Relaxed point defects in PdSe2O5 (C2/c)

Each is one defect in a periodic cell, named by the atoms that it adds and removes. Nearby atoms may have rearranged, and its site needn't be the most stable one. Unless it was free, the lattice is the bulk crystal's, which may come from another functional.

As in place of one Se atom (AsO50Pd10Se19, atomic moments summing to 1 μB), loosely relaxed in r2SCAN+rVV10:
80
Lattice="6.0858 -8.3975 0.0327 -8.2574 -2.7992 6.6907 -3.9141 -8.3975 -6.7562" pbc="T T T"
Pd -3.897 -8.371 -6.73
Se 0.128 -14.458 -5.507
O -4.463 -10.913 -5.065
O 1.61 -13.68 -5.039
Se -2.909 -11.696 -4.582
As -2.849 -6.049 -4.588
O -0.181 -15.515 -4.205
O -0.233 -9.913 -4.236
O -0.495 -12.477 -3.403
Pd 1.069 -11.19 -3.357
O -6.535 -9.676 -3.445
Pd -4.933 -8.375 -3.395
O -0.429 -6.907 -3.43
O -3.448 -12.718 -3.328
O -3.405 -7.119 -3.293
O -3.7 -15.309 -2.556
O 2.374 -12.448 -2.476
O -3.657 -9.705 -2.521
Se -1.009 -13.521 -2.162
Se -7.082 -10.702 -2.207
Se -1.026 -7.903 -2.19
O 0.543 -14.292 -1.683
O -5.534 -11.488 -1.716
O 0.528 -8.694 -1.67
Se -4.009 -16.322 -1.228
Se -3.975 -10.732 -1.219
Se 2.076 -7.927 -1.177
Se -3.989 -5.117 -1.235
O -7.398 -15.266 -0.919
O -7.377 -9.688 -0.883
O -1.319 -6.882 -0.87
O -1.307 -12.512 -0.834
O 4.785 -9.684 -0.825
O -7.651 -12.696 -0.109
O -1.556 -9.931 -0.058
O -7.631 -7.113 -0.093
O -1.563 -4.3 -0.065
O -4.532 -15.269 -0.002
Pd -6.094 -13.992 -0.047
O -10.6 -12.499 0.008
Pd 0.003 -11.224 0.01
O -4.52 -9.705 0.032
Pd -6.07 -8.402 -0.039
O 4.537 -7.097 -0.029
Pd -0.013 -5.605 -0.004
O 1.533 -6.904 0.07
O -4.53 -4.124 0.05
O -10.857 -9.912 0.737
O -4.791 -12.713 0.824
O -4.766 -7.12 0.823
O 1.309 -9.935 0.866
O 1.291 -4.318 0.858
Se -8.196 -11.679 1.149
Se -2.078 -14.493 1.201
Se -2.092 -8.902 1.189
Se -2.101 -3.288 1.196
O -6.635 -10.913 1.639
O -6.609 -5.313 1.646
O -0.539 -8.13 1.674
Se -5.089 -11.684 2.135
Se -5.058 -6.088 2.133
Se 1.014 -8.898 2.17
O -2.389 -9.921 2.507
O -8.433 -7.108 2.488
O -2.39 -4.32 2.505
O -2.638 -12.5 3.299
Pd -7.143 -8.408 3.338
O -2.645 -6.91 3.272
O -5.626 -12.703 3.39
Pd -1.088 -11.205 3.377
O 0.475 -9.911 3.432
O -5.591 -7.106 3.394
Pd -1.088 -5.618 3.355
O -5.859 -9.703 4.201
O -5.866 -4.093 4.192
Se -3.19 -7.913 4.543
Se -3.182 -13.513 4.562
O -1.643 -8.693 5.022
O -7.713 -5.89 5.019
Se -6.16 -5.12 5.506
